Relaxed structures from a DFT study of N in place of O at the 180° domain wall on (100) in polar orthorhombic (Pca21) Hf0.5Zr0.5O2

They can include metastable forms and reference structures, such as a clean host or a free molecule. Learned potentials proposed many of the starting structures, and made any amorphous part.

The defect with the wall at one place (Hf32NO127Zr32, charge -1), relaxed in r2SCAN+rVV10:
192
Lattice="5.0629 5.039 0 -5.0629 5.039 0 -0.0854 -0.0874 41.9046" pbc="T T T"
Hf -4.962 4.949 0.151
Hf 0.102 4.949 0.151
O -2.83 5.795 0.592
O 2.235 5.794 0.592
O -1.241 3.436 1.258
O -1.241 8.474 1.258
O 1.275 3.607 1.367
O 1.275 8.646 1.367
O -0.48 0.807 1.925
O -0.48 5.847 1.924
Zr -2.429 4.913 2.437
Zr 2.634 4.914 2.437
Hf 0.057 2.579 2.769
Hf 0.057 7.618 2.768
O -3.114 6.663 3.23
O 1.949 6.663 3.23
O -1.182 3.95 3.855
O 3.881 3.949 3.855
O -3.734 3.938 3.993
O 1.329 3.938 3.993
O -0.606 1.575 4.515
O -0.606 6.614 4.515
Zr -2.468 2.563 5.052
Zr -2.468 7.602 5.052
Hf 0.063 4.903 5.393
Hf 0.063 9.942 5.393
O -3.156 5.878 5.878
O 1.907 5.878 5.878
O -1.197 3.534 6.457
O -1.197 8.572 6.457
O 1.318 3.535 6.617
O 1.318 8.574 6.617
O -0.621 0.863 7.136
O -0.622 5.902 7.136
Zr -2.476 4.91 7.682
Zr 2.587 4.91 7.681
Hf 0.052 2.568 8.017
Hf 0.052 7.607 8.017
O -3.169 6.632 8.504
O 1.893 6.632 8.504
O -1.207 3.934 9.075
O 3.856 3.934 9.075
O -3.755 3.937 9.236
O 1.308 3.937 9.236
O -0.628 1.566 9.761
O -0.628 6.605 9.761
Zr -2.488 2.558 10.308
Zr -2.488 7.596 10.308
Hf 0.046 4.899 10.644
Hf 0.046 9.938 10.644
O -3.17 5.867 11.123
O 1.893 5.867 11.123
O -1.214 3.532 11.695
O -1.214 8.571 11.695
O 1.299 3.525 11.847
O 1.299 8.563 11.847
O -0.621 0.849 12.4
O -0.621 5.888 12.4
Zr -2.493 4.9 12.934
Zr 2.57 4.9 12.934
Hf 0.044 2.564 13.269
Hf 0.045 7.603 13.269
O -3.145 6.656 13.722
O 1.918 6.656 13.722
O -1.231 3.908 14.32
O 3.832 3.909 14.32
O -3.779 3.956 14.437
O 1.284 3.955 14.437
O -0.535 1.604 15.073
O -0.535 6.644 15.073
Zr -2.51 2.547 15.552
Zr 2.553 2.547 15.551
Hf 0.068 4.878 15.875
Hf 0.068 9.916 15.876
O -2.89 5.729 16.235
O 2.173 5.729 16.235
O 1.187 3.323 17.003
O -1.329 3.657 16.989
O 1.187 8.361 17.002
O -1.329 8.696 16.989
O 0.168 0.724 17.718
O 0.168 5.761 17.718
Zr -2.721 4.899 18.168
Zr 2.341 4.898 18.167
Hf -0.168 2.562 18.488
Hf -0.169 7.599 18.49
O -2.137 6.698 18.864
O 2.928 6.698 18.861
O -3.966 3.976 19.557
O 1.098 3.976 19.559
O -1.42 3.921 19.674
O 3.642 3.92 19.675
O 0.467 1.606 20.223
O 0.468 6.643 20.223
Zr 2.35 2.578 20.779
Zr 2.353 7.614 20.773
Hf -0.169 4.908 21.108
Hf 4.891 4.913 21.105
O -2.028 5.876 21.538
O 3.03 5.872 21.533
O 1.085 8.575 22.143
O 1.084 3.534 22.153
O -1.43 3.548 22.307
O -1.43 8.592 22.311
O 0.507 0.874 22.815
O 0.508 5.91 22.816
Zr -2.705 4.912 23.396
Zr 2.36 4.922 23.407
Hf -0.178 2.562 23.743
Hf -0.171 7.608 23.728
O -2.014 6.639 24.183
O 3.062 6.631 24.177
O -3.985 3.942 24.737
O 1.084 3.943 24.767
O 3.631 3.928 24.948
O -1.433 3.953 24.942
O 0.535 1.562 25.446
O 0.512 6.593 25.427
Zr 2.356 2.566 26.018
Zr 2.329 7.65 26.063
Hf -0.163 4.92 26.347
Hf 4.902 4.891 26.373
O -1.978 5.91 26.833
O 3.039 5.904 26.851
O 1.096 3.562 27.392
N 1.086 8.598 27.418
O -1.386 3.556 27.572
O -1.468 8.597 27.581
O 0.516 0.935 28.083
O 0.491 5.898 28.106
Zr -2.723 4.888 28.595
Zr 2.359 4.951 28.62
Hf -0.144 7.658 28.93
Hf -0.154 2.602 28.966
O -2.038 6.666 29.468
O 3.067 6.663 29.479
O 1.099 3.959 30.035
O -3.965 3.978 30.082
O -1.42 3.965 30.207
O 3.648 3.98 30.193
O 0.506 1.602 30.744
O 0.534 6.629 30.719
Zr -2.686 2.583 31.243
Zr 2.386 2.567 31.211
Hf -0.149 4.926 31.573
Hf 4.913 4.921 31.583
O -1.987 5.899 32.11
O 3.068 5.901 32.108
O 1.108 3.561 32.658
O 1.108 8.593 32.678
O -1.409 3.548 32.827
O -1.407 8.584 32.821
O 0.533 0.879 33.362
O 0.528 5.921 33.356
Zr -2.674 4.931 33.865
Zr 2.385 4.927 33.857
Hf -0.142 2.591 34.198
Hf -0.144 7.63 34.203
O 3.078 6.65 34.727
O -1.985 6.652 34.73
O -3.947 3.949 35.292
O 1.115 3.948 35.286
O -1.4 3.964 35.442
O 3.662 3.964 35.441
O 0.531 1.59 35.988
O 0.533 6.627 35.987
Zr -2.67 2.575 36.484
Zr 2.392 2.577 36.486
Hf -0.135 4.914 36.83
Hf 4.929 4.914 36.829
O -1.986 5.885 37.346
O 3.077 5.884 37.347
O 1.122 3.557 37.914
O 1.122 8.595 37.915
O -1.399 3.527 38.04
O -1.399 8.566 38.04
O 0.502 0.848 38.637
O 0.501 5.887 38.637
Zr -2.645 4.914 39.107
Zr 2.418 4.914 39.107
Hf -0.161 2.584 39.446
Hf -0.16 7.623 39.446
O -2.115 6.714 39.929
O 2.947 6.715 39.928
O -3.865 3.866 40.541
O 1.198 3.864 40.54
O -1.322 4.074 40.64
O 3.741 4.074 40.64
O 0.182 1.673 41.277
O 0.186 6.711 41.276
Zr -2.656 2.533 41.728
Zr 2.407 2.533 41.729

The defect with the wall at one place (Hf32NO127Zr32, charge -1), relaxed in r2SCAN+rVV10:
192
Lattice="5.0629 5.039 0 -5.0629 5.039 0 -0.0854 -0.0874 41.9046" pbc="T T T"
Hf -4.956 4.938 0.165
Hf 0.107 4.938 0.165
O -2.835 5.788 0.57
O 2.228 5.788 0.57
O -1.225 3.44 1.24
O -1.226 8.479 1.24
O 1.291 3.6 1.349
O 1.29 8.638 1.348
O -0.477 0.813 1.904
O -0.476 5.852 1.904
Zr -2.42 4.915 2.452
Zr 2.643 4.915 2.452
Hf 0.074 2.577 2.782
Hf 0.072 7.615 2.784
O -3.099 6.668 3.207
O 1.963 6.666 3.208
O -1.164 3.957 3.841
O 3.897 3.957 3.84
O -3.718 3.941 3.97
O 1.346 3.939 3.976
O -0.589 1.577 4.492
O -0.589 6.616 4.495
Zr -2.447 2.576 5.067
Zr -2.45 7.615 5.073
Hf 0.088 4.91 5.41
Hf 0.084 9.952 5.402
O -3.135 5.884 5.85
O 1.934 5.886 5.856
O -1.174 3.54 6.446
O -1.173 8.582 6.441
O 1.343 3.554 6.608
O 1.343 8.582 6.588
O -0.597 0.879 7.111
O -0.591 5.92 7.112
Zr -2.447 4.92 7.688
Zr 2.616 4.928 7.699
Hf 0.084 7.622 8.022
Hf 0.077 2.566 8.051
O 1.914 6.645 8.498
O -3.12 6.658 8.472
O -1.177 3.963 9.071
O 3.891 3.951 9.059
O 1.342 3.949 9.231
O -3.722 3.976 9.184
O -0.561 1.583 9.75
O -0.598 6.623 9.74
Zr -2.471 2.604 10.344
Zr -2.453 7.622 10.303
Hf 0.094 4.932 10.646
Hf 0.11 9.919 10.668
O -3.143 5.938 11.13
O 1.946 5.859 11.116
O -1.127 3.55 11.685
O -1.207 8.585 11.692
N 1.359 8.582 11.848
O 1.342 3.545 11.877
O -0.629 0.886 12.38
O -0.585 5.922 12.367
Zr -2.459 4.875 12.891
Zr 2.611 4.914 12.918
Hf 0.109 7.636 13.213
Hf 0.087 2.561 13.254
O -3.174 6.609 13.778
O 1.91 6.6 13.798
O -1.176 3.911 14.321
O 3.891 3.935 14.319
O -3.717 3.922 14.537
O 1.343 3.929 14.506
O -0.611 1.554 15.024
O -0.622 6.589 15.027
Zr -2.455 2.544 15.542
Zr -2.447 7.573 15.52
Hf 0.069 4.897 15.865
Hf 0.071 9.929 15.874
O -3.164 5.879 16.415
O 1.896 5.876 16.414
O -1.185 3.537 16.954
O -1.185 8.572 16.953
O 1.332 3.52 17.13
O 1.333 8.563 17.142
O -0.623 0.861 17.649
O -0.618 5.896 17.653
Zr -2.464 4.908 18.165
Zr 2.595 4.902 18.16
Hf 0.064 2.563 18.495
Hf 0.062 7.6 18.5
O -3.167 6.621 19.035
O 1.895 6.618 19.035
O -1.192 3.922 19.581
O 3.87 3.923 19.582
O -3.739 3.934 19.757
O 1.323 3.934 19.753
O -0.622 1.561 20.275
O -0.625 6.599 20.277
Zr -2.472 2.552 20.79
Zr -2.473 7.593 20.791
Hf -5.006 4.896 21.127
Hf 0.056 4.896 21.127
O -3.169 5.875 21.653
O 1.893 5.874 21.653
O -1.2 3.537 22.207
O -1.2 8.576 22.208
O 1.315 3.524 22.372
O 1.316 8.563 22.373
O -0.623 0.86 22.904
O -0.623 5.899 22.904
Zr -2.48 4.91 23.417
Zr 2.583 4.91 23.418
Hf 0.053 2.568 23.756
Hf 0.053 7.607 23.755
O -3.164 6.636 24.269
O 1.899 6.636 24.269
O -1.206 3.931 24.832
O 3.857 3.931 24.832
O -3.754 3.946 24.983
O 1.309 3.946 24.982
O -0.612 1.58 25.545
O -0.612 6.619 25.545
Zr -2.483 2.564 26.043
Zr -2.483 7.603 26.043
Hf -5.01 4.899 26.381
Hf 0.053 4.899 26.381
O -3.137 5.849 26.865
O 1.926 5.849 26.865
O -1.22 3.559 27.459
O -1.22 8.598 27.459
O 1.295 3.507 27.572
O 1.295 8.546 27.572
O -0.524 0.82 28.217
O -0.524 5.859 28.217
Zr -2.498 4.921 28.66
Zr 2.565 4.921 28.66
Hf 0.075 2.59 28.988
Hf 0.075 7.629 28.988
O -2.875 6.778 29.375
O 2.188 6.777 29.376
O -1.314 3.815 30.128
O 3.749 3.815 30.128
O -3.86 4.147 30.138
O 1.202 4.147 30.138
O 0.184 1.712 30.859
O 0.183 6.752 30.859
Zr -2.709 2.575 31.276
Zr 2.354 2.575 31.276
Hf -0.151 4.91 31.601
Hf 4.912 4.91 31.601
O -2.121 5.815 32.005
O 2.942 5.815 32.005
O 1.118 3.5 32.694
O 1.118 8.539 32.695
O -1.4 3.547 32.807
O -1.4 8.586 32.807
O 0.481 0.824 33.369
O 0.481 5.862 33.369
Zr -2.687 4.901 33.882
Zr 2.376 4.901 33.882
Hf -0.149 2.567 34.218
Hf -0.149 7.606 34.218
O -2.014 6.644 34.676
O 3.049 6.644 34.676
O -3.95 3.937 35.286
O 1.113 3.937 35.286
O -1.403 3.937 35.428
O 3.66 3.937 35.428
O 0.518 1.575 35.971
O 0.518 6.614 35.971
Zr -2.676 2.562 36.503
Zr 2.387 2.562 36.503
Hf -0.138 4.898 36.844
Hf 4.925 4.898 36.844
O -1.997 5.864 37.313
O 3.065 5.864 37.313
O 1.123 3.538 37.901
O 1.123 8.577 37.901
O -1.399 3.517 38.025
O -1.399 8.556 38.025
O 0.493 0.834 38.617
O 0.493 5.873 38.617
Zr -2.644 4.902 39.124
Zr 2.419 4.902 39.125
Hf -0.163 2.571 39.459
Hf -0.164 7.61 39.459
O -2.128 6.71 39.9
O 2.935 6.71 39.901
O -3.858 3.85 40.526
O 1.204 3.85 40.526
O -1.314 4.069 40.621
O 3.749 4.069 40.621
O 0.159 1.659 41.261
O 0.159 6.698 41.26
Zr -2.643 2.525 41.746
Zr 2.42 2.524 41.746

The defect with the wall at one place (Hf32NO127Zr32, charge -1), relaxed in r2SCAN+rVV10:
192
Lattice="5.0629 5.039 0 -5.0629 5.039 0 -0.0854 -0.0874 41.9046" pbc="T T T"
Hf -4.964 4.945 0.157
Hf 0.098 4.945 0.157
O -2.836 5.79 0.585
O 2.227 5.79 0.585
O -1.243 3.434 1.252
O -1.243 8.473 1.252
O 1.273 3.603 1.361
O 1.273 8.642 1.361
O -0.486 0.806 1.918
O -0.486 5.845 1.918
Zr -2.433 4.911 2.442
Zr 2.63 4.911 2.442
Hf 0.054 2.576 2.774
Hf 0.054 7.615 2.774
O -3.117 6.661 3.222
O 1.946 6.661 3.222
O -1.185 3.948 3.851
O 3.878 3.948 3.851
O -3.737 3.935 3.987
O 1.325 3.934 3.987
O -0.61 1.571 4.507
O -0.61 6.61 4.507
Zr -2.472 2.562 5.058
Zr -2.472 7.601 5.058
Hf 0.059 4.901 5.397
Hf 0.059 9.94 5.397
O -3.16 5.875 5.869
O 1.903 5.875 5.869
O -1.201 3.53 6.452
O -1.201 8.569 6.452
O 1.314 3.534 6.612
O 1.314 8.573 6.611
O -0.625 0.862 7.128
O -0.625 5.901 7.128
Zr -2.48 4.906 7.687
Zr 2.583 4.906 7.688
Hf 0.048 2.564 8.022
Hf 0.048 7.603 8.022
O -3.172 6.63 8.496
O 1.891 6.63 8.496
O -1.21 3.932 9.07
O 3.853 3.932 9.07
O -3.758 3.932 9.231
O 1.305 3.932 9.231
O -0.631 1.562 9.753
O -0.631 6.601 9.753
Zr -2.491 2.555 10.315
Zr -2.491 7.594 10.314
Hf 0.043 4.897 10.649
Hf 0.043 9.936 10.649
O -3.173 5.864 11.115
O 1.891 5.864 11.115
O -1.218 3.528 11.69
O -1.218 8.567 11.691
O 1.296 3.523 11.843
O 1.295 8.562 11.843
O -0.624 0.847 12.392
O -0.623 5.886 12.392
Zr -2.496 4.897 12.941
Zr 2.567 4.896 12.94
Hf 0.042 2.559 13.274
Hf 0.041 7.598 13.276
O -3.147 6.655 13.715
O 1.916 6.654 13.714
O -1.234 3.905 14.315
O 3.829 3.906 14.317
O -3.783 3.953 14.432
O 1.28 3.951 14.432
O -0.536 1.6 15.066
O -0.536 6.639 15.068
Zr -2.513 2.543 15.557
Zr 2.547 2.547 15.561
Hf 0.068 4.872 15.882
Hf 0.066 9.913 15.88
O -2.892 5.727 16.227
O 2.171 5.722 16.225
O 1.179 3.318 17.002
O -1.332 3.656 16.987
O 1.182 8.358 16.991
O -1.333 8.696 16.99
O 0.171 0.725 17.712
O 0.171 5.763 17.712
Zr -2.724 4.896 18.168
Zr 2.338 4.908 18.177
Hf -0.182 2.552 18.505
Hf -0.173 7.598 18.491
O 2.93 6.697 18.845
O -2.136 6.696 18.86
O -3.978 3.973 19.531
O 1.091 3.975 19.56
O -1.427 3.939 19.683
O 3.636 3.917 19.685
O 0.484 1.599 20.229
O 0.459 6.632 20.214
Zr 2.34 2.576 20.767
Zr 2.316 7.658 20.816
Hf -0.171 4.92 21.1
Hf 4.896 4.888 21.126
O -2.012 5.898 21.555
O 3.009 5.891 21.573
O 1.089 3.557 22.159
N 1.081 8.596 22.183
O -1.393 3.559 22.319
O -1.474 8.599 22.325
O 0.492 0.927 22.842
O 0.471 5.894 22.863
Zr -2.733 4.889 23.345
Zr 2.349 4.952 23.367
Hf -0.161 2.605 23.719
Hf -0.152 7.661 23.683
O -2.053 6.673 24.21
O 3.05 6.668 24.221
O -3.972 3.983 24.837
O 1.092 3.966 24.79
O 3.64 3.982 24.942
O -1.428 3.966 24.957
O 0.494 1.608 25.495
O 0.522 6.635 25.471
Zr -2.696 2.587 25.993
Zr 2.376 2.571 25.961
Hf -0.158 4.929 26.323
Hf 4.904 4.924 26.334
O -1.997 5.903 26.859
O 3.059 5.905 26.857
O 1.099 3.563 27.408
O 1.1 8.595 27.428
O -1.418 3.554 27.58
O -1.416 8.59 27.574
O 0.526 0.883 28.109
O 0.521 5.924 28.103
Zr -2.685 4.934 28.616
Zr 2.374 4.93 28.608
Hf -0.149 2.593 28.947
Hf -0.151 7.632 28.952
O 3.073 6.649 29.479
O -1.99 6.651 29.482
O -3.957 3.953 30.041
O 1.105 3.951 30.035
O -1.411 3.961 30.202
O 3.651 3.961 30.201
O 0.531 1.589 30.727
O 0.532 6.626 30.726
Zr -2.678 2.575 31.239
Zr 2.383 2.576 31.241
Hf -0.144 4.92 31.578
Hf 4.919 4.92 31.578
O -1.983 5.897 32.103
O 3.079 5.896 32.103
O 1.111 3.557 32.659
O 1.111 8.594 32.66
O -1.405 3.546 32.822
O -1.405 8.585 32.823
O 0.537 0.88 33.35
O 0.536 5.918 33.351
Zr -2.673 4.926 33.868
Zr 2.39 4.927 33.868
Hf -0.141 2.585 34.205
Hf -0.141 7.625 34.205
O -1.982 6.648 34.722
O 3.081 6.648 34.722
O -3.947 3.946 35.282
O 1.116 3.945 35.282
O -1.4 3.959 35.44
O 3.663 3.959 35.44
O 0.534 1.584 35.98
O 0.535 6.623 35.98
Zr -2.67 2.574 36.492
Zr 2.393 2.574 36.492
Hf -0.135 4.912 36.834
Hf 4.928 4.912 36.834
O -1.987 5.881 37.34
O 3.076 5.882 37.34
O 1.121 3.553 37.908
O 1.121 8.592 37.908
O -1.4 3.526 38.036
O -1.4 8.565 38.036
O 0.5 0.846 38.63
O 0.5 5.885 38.63
Zr -2.646 4.911 39.114
Zr 2.417 4.911 39.114
Hf -0.164 2.581 39.451
Hf -0.164 7.62 39.451
O -2.12 6.713 39.921
O 2.943 6.713 39.921
O -3.866 3.86 40.535
O 1.196 3.86 40.535
O -1.323 4.072 40.635
O 3.74 4.072 40.635
O 0.176 1.667 41.271
O 0.176 6.706 41.271
Zr -2.659 2.529 41.735
Zr 2.404 2.529 41.735

The defect with the wall at one place (Hf32NO127Zr32, charge -1), relaxed in r2SCAN+rVV10:
192
Lattice="5.0629 5.039 0 -5.0629 5.039 0 -0.0854 -0.0874 41.9046" pbc="T T T"
Hf -4.964 4.946 0.157
Hf 0.099 4.946 0.157
O -2.834 5.793 0.585
O 2.229 5.792 0.584
O -1.241 3.438 1.253
O -1.241 8.477 1.253
O 1.275 3.606 1.361
O 1.275 8.645 1.361
O -0.484 0.811 1.918
O -0.483 5.85 1.918
Zr -2.432 4.917 2.442
Zr 2.631 4.917 2.442
Hf 0.056 2.581 2.774
Hf 0.056 7.62 2.774
O -3.116 6.667 3.223
O 1.947 6.667 3.222
O -1.183 3.955 3.85
O 3.88 3.955 3.85
O -3.736 3.942 3.987
O 1.327 3.942 3.987
O -0.609 1.579 4.507
O -0.609 6.618 4.507
Zr -2.469 2.571 5.058
Zr -2.469 7.61 5.058
Hf 0.062 4.91 5.397
Hf 0.062 9.949 5.397
O -3.159 5.885 5.87
O 1.904 5.885 5.87
O -1.199 3.541 6.452
O -1.199 8.579 6.452
O 1.317 3.546 6.613
O 1.317 8.585 6.612
O -0.624 0.874 7.126
O -0.624 5.913 7.126
Zr -2.477 4.919 7.688
Zr 2.586 4.92 7.688
Hf 0.05 2.576 8.022
Hf 0.05 7.615 8.021
O -3.172 6.641 8.498
O 1.89 6.641 8.498
O -1.208 3.946 9.069
O 3.855 3.946 9.069
O -3.755 3.945 9.234
O 1.308 3.944 9.235
O -0.635 1.574 9.747
O -0.635 6.613 9.747
Zr -2.488 2.571 10.316
Zr 2.575 2.571 10.316
Hf 0.043 4.914 10.649
Hf 0.043 9.953 10.649
O -3.18 5.887 11.12
O 1.884 5.886 11.119
O -1.215 3.545 11.69
O -1.216 8.585 11.691
O 1.299 3.545 11.855
O 1.299 8.583 11.852
O -0.638 0.876 12.374
O -0.638 5.916 12.373
Zr -2.496 4.92 12.943
Zr 2.567 4.919 12.943
Hf 0.041 2.576 13.277
Hf 0.038 7.617 13.277
O 1.885 6.65 13.736
O -3.175 6.65 13.738
O -1.222 3.946 14.313
O 3.841 3.947 14.315
O 1.294 3.948 14.468
O -3.773 3.954 14.463
O -0.626 1.586 15.014
O -0.628 6.624 15.013
Zr -2.501 2.576 15.566
Zr 2.564 2.578 15.573
Hf 0.041 4.912 15.902
Hf 0.037 9.953 15.904
O -3.154 5.859 16.338
O 1.92 5.853 16.332
O -1.237 3.562 16.94
O -1.236 8.608 16.941
O 1.276 8.555 17.046
O 1.276 3.521 17.067
O -0.543 0.841 17.697
O -0.536 5.869 17.676
Zr -2.511 4.919 18.174
Zr 2.544 4.941 18.193
Hf 0.073 2.595 18.523
Hf 0.057 7.635 18.506
O -2.869 6.786 18.846
O 2.128 6.778 18.859
O -1.326 3.825 19.616
O 3.727 3.832 19.621
O 1.186 4.15 19.636
O -3.886 4.154 19.593
O 0.106 6.737 20.329
O 0.217 1.707 20.355
Zr 2.339 2.564 20.788
Zr 2.315 7.652 20.828
Hf -0.173 4.912 21.116
Hf -0.154 9.92 21.136
O -2.136 5.816 21.507
O 2.913 5.834 21.524
O 1.103 3.509 22.195
N 1.092 8.551 22.209
O -1.387 3.548 22.31
O -1.46 8.592 22.311
O 0.439 0.867 22.885
O 0.433 5.847 22.886
Zr -2.741 4.859 23.354
Zr 2.344 4.925 23.367
Hf -0.163 2.584 23.721
Hf -0.155 7.641 23.686
O -2.079 6.665 24.189
O 3.026 6.658 24.205
O 1.091 3.952 24.802
O -3.976 3.965 24.851
O 3.638 3.963 24.938
O -1.43 3.944 24.955
O 0.481 1.597 25.505
O 0.507 6.62 25.478
Zr 2.372 2.554 25.96
Zr 2.361 7.606 25.993
Hf -0.16 4.909 26.325
Hf 4.9 4.905 26.336
O -2.007 5.882 26.852
O 3.05 5.883 26.852
O 1.098 3.543 27.414
O 1.098 8.575 27.433
O -1.421 3.536 27.58
O -1.419 8.572 27.572
O 0.518 0.862 28.113
O 0.514 5.904 28.106
Zr -2.687 4.918 28.615
Zr 2.372 4.914 28.609
Hf -0.151 2.577 28.948
Hf -0.153 7.616 28.953
O -1.995 6.637 29.481
O 3.068 6.635 29.478
O -3.959 3.94 30.043
O 1.103 3.938 30.037
O -1.413 3.947 30.201
O 3.649 3.947 30.201
O 0.528 1.577 30.729
O 0.529 6.614 30.727
Zr -2.68 2.563 31.239
Zr 2.381 2.564 31.241
Hf -0.146 4.907 31.578
Hf 4.918 4.907 31.578
O -1.986 5.885 32.102
O 3.077 5.884 32.103
O 1.11 3.546 32.66
O 1.11 8.583 32.661
O -1.406 3.535 32.823
O -1.406 8.574 32.823
O 0.535 0.87 33.351
O 0.534 5.908 33.351
Zr -2.673 4.918 33.868
Zr 2.39 4.918 33.868
Hf -0.142 2.576 34.206
Hf -0.142 7.615 34.205
O -1.983 6.64 34.722
O 3.08 6.64 34.722
O -3.947 3.939 35.283
O 1.115 3.938 35.282
O -1.4 3.952 35.439
O 3.663 3.952 35.439
O 0.534 1.578 35.98
O 0.534 6.617 35.98
Zr -2.671 2.569 36.493
Zr 2.392 2.569 36.492
Hf -0.136 4.907 36.834
Hf 4.927 4.907 36.834
O -1.987 5.877 37.339
O 3.076 5.877 37.34
O 1.122 3.55 37.908
O 1.122 8.589 37.909
O -1.4 3.522 38.037
O -1.4 8.561 38.037
O 0.499 0.844 38.63
O 0.499 5.883 38.63
Zr -2.646 4.91 39.114
Zr 2.417 4.91 39.114
Hf -0.163 2.579 39.451
Hf -0.163 7.617 39.451
O -2.121 6.713 39.921
O 2.942 6.713 39.921
O -3.866 3.86 40.536
O 1.197 3.86 40.535
O -1.322 4.072 40.635
O 3.74 4.072 40.635
O 0.176 1.668 41.272
O 0.176 6.707 41.272
Zr -2.657 2.531 41.735
Zr 2.406 2.531 41.735

The defect with the wall at one place (Hf32NO127Zr32, charge -1), relaxed in r2SCAN+rVV10:
192
Lattice="5.0629 5.039 0 -5.0629 5.039 0 -0.0854 -0.0874 41.9046" pbc="T T T"
Hf -4.963 4.944 0.157
Hf 0.1 4.944 0.157
O -2.834 5.79 0.586
O 2.229 5.79 0.586
O -1.241 3.435 1.254
O -1.241 8.474 1.253
O 1.275 3.604 1.362
O 1.275 8.643 1.362
O -0.484 0.808 1.919
O -0.484 5.847 1.919
Zr -2.431 4.914 2.443
Zr 2.632 4.914 2.443
Hf 0.056 2.578 2.774
Hf 0.056 7.617 2.774
O -3.116 6.663 3.223
O 1.947 6.664 3.223
O -1.183 3.952 3.851
O 3.88 3.952 3.851
O -3.735 3.938 3.988
O 1.327 3.938 3.989
O -0.609 1.575 4.508
O -0.609 6.614 4.508
Zr -2.469 2.567 5.059
Zr -2.469 7.606 5.059
Hf 0.062 4.906 5.398
Hf 0.062 9.945 5.397
O -3.159 5.881 5.871
O 1.904 5.881 5.871
O -1.198 3.536 6.452
O -1.198 8.575 6.452
O 1.317 3.541 6.615
O 1.317 8.58 6.614
O -0.625 0.869 7.127
O -0.625 5.908 7.126
Zr -2.477 4.914 7.689
Zr 2.586 4.914 7.689
Hf 0.05 2.571 8.022
Hf 0.05 7.61 8.022
O -3.174 6.635 8.5
O 1.889 6.635 8.5
O -1.208 3.94 9.07
O 3.855 3.94 9.07
O -3.755 3.938 9.237
O 1.308 3.937 9.238
O -0.637 1.567 9.746
O -0.638 6.606 9.746
Zr -2.488 2.564 10.318
Zr 2.575 2.564 10.317
Hf 0.042 4.908 10.65
Hf 0.042 9.946 10.65
O -3.184 5.882 11.123
O 1.88 5.881 11.123
O -1.216 3.539 11.691
O -1.216 8.577 11.692
O 1.299 3.541 11.859
O 1.298 8.578 11.858
O -0.645 0.872 12.369
O -0.645 5.911 12.369
Zr -2.497 4.913 12.945
Zr 2.567 4.912 12.945
Hf 0.036 2.569 13.278
Hf 0.034 7.607 13.279
O -3.187 6.638 13.743
O 1.874 6.636 13.743
O -1.223 3.938 14.316
O 3.839 3.939 14.316
O -3.772 3.94 14.474
O 1.291 3.938 14.48
O -0.645 1.568 14.996
O -0.646 6.605 14.998
Zr -2.503 2.566 15.57
Zr 2.557 2.567 15.576
Hf 0.034 4.904 15.91
Hf 0.03 9.946 15.904
O -3.187 5.872 16.358
O 1.883 5.872 16.361
O -1.232 3.538 16.943
O -1.23 8.577 16.94
O 1.283 3.536 17.097
O 1.283 8.566 17.079
O -0.637 0.859 17.636
O -0.63 5.901 17.635
Zr -2.505 4.907 18.189
Zr 2.555 4.914 18.198
Hf 0.032 7.613 18.525
Hf 0.026 2.559 18.555
O -3.135 6.68 18.95
O 1.892 6.662 18.97
O -1.244 3.935 19.578
O 3.817 3.916 19.573
O -3.795 3.992 19.645
O 1.267 3.97 19.689
O -0.499 1.614 20.32
O -0.55 6.652 20.315
Zr -2.548 2.587 20.828
Zr 2.531 2.558 20.797
Hf 0.064 4.9 21.128
Hf 0.063 9.874 21.152
O 2.163 5.727 21.487
O -2.874 5.764 21.498
O -1.294 3.656 22.248
O 1.183 3.339 22.266
N 1.19 8.382 22.264
O -1.371 8.692 22.259
O 0.119 0.751 22.978
O 0.16 5.757 23
Zr -2.736 4.836 23.366
Zr 2.332 4.915 23.395
Hf -0.16 2.571 23.728
Hf -0.149 7.631 23.7
O -2.188 6.702 24.149
O 2.925 6.702 24.161
O 1.105 3.986 24.83
O -1.415 3.928 24.949
O 3.647 3.947 24.939
O -3.961 3.999 24.873
O 0.441 1.629 25.526
O 0.472 6.655 25.509
Zr 2.363 2.56 25.962
Zr 2.354 7.616 25.998
Hf -0.161 4.913 26.328
Hf 4.897 4.91 26.337
O -2.024 5.875 26.836
O 3.03 5.879 26.836
O 1.097 3.544 27.423
O 1.096 8.578 27.443
O -1.422 3.542 27.579
O -1.419 8.579 27.573
O 0.509 0.864 28.116
O 0.505 5.903 28.113
Zr -2.691 4.922 28.616
Zr 2.369 4.917 28.609
Hf -0.152 2.583 28.95
Hf -0.155 7.621 28.955
O -2.001 6.643 29.476
O 3.063 6.641 29.474
O -3.959 3.945 30.047
O 1.103 3.943 30.041
O -1.414 3.951 30.202
O 3.649 3.951 30.201
O 0.524 1.582 30.731
O 0.525 6.619 30.73
Zr -2.681 2.566 31.239
Zr 2.38 2.567 31.241
Hf -0.146 4.91 31.579
Hf 4.917 4.91 31.579
O -1.987 5.887 32.102
O 3.075 5.887 32.102
O 1.11 3.548 32.662
O 1.11 8.585 32.663
O -1.406 3.537 32.823
O -1.406 8.576 32.823
O 0.534 0.871 33.352
O 0.533 5.91 33.353
Zr -2.674 4.919 33.868
Zr 2.389 4.92 33.868
Hf -0.142 2.578 34.206
Hf -0.142 7.618 34.206
O -1.984 6.642 34.723
O 3.08 6.642 34.723
O -3.947 3.94 35.284
O 1.116 3.94 35.283
O -1.4 3.953 35.44
O 3.663 3.953 35.44
O 0.534 1.579 35.981
O 0.534 6.618 35.981
Zr -2.67 2.569 36.493
Zr 2.392 2.569 36.493
Hf -0.135 4.907 36.835
Hf 4.927 4.907 36.835
O -1.986 5.877 37.34
O 3.076 5.877 37.34
O 1.122 3.55 37.909
O 1.122 8.589 37.909
O -1.4 3.522 38.037
O -1.4 8.561 38.037
O 0.5 0.843 38.631
O 0.5 5.882 38.631
Zr -2.646 4.909 39.114
Zr 2.417 4.909 39.114
Hf -0.163 2.578 39.452
Hf -0.163 7.617 39.452
O -2.12 6.712 39.922
O 2.943 6.712 39.922
O -3.866 3.859 40.536
O 1.197 3.859 40.536
O -1.322 4.071 40.636
O 3.741 4.071 40.636
O 0.177 1.667 41.272
O 0.177 6.706 41.272
Zr -2.656 2.529 41.735
Zr 2.406 2.529 41.735
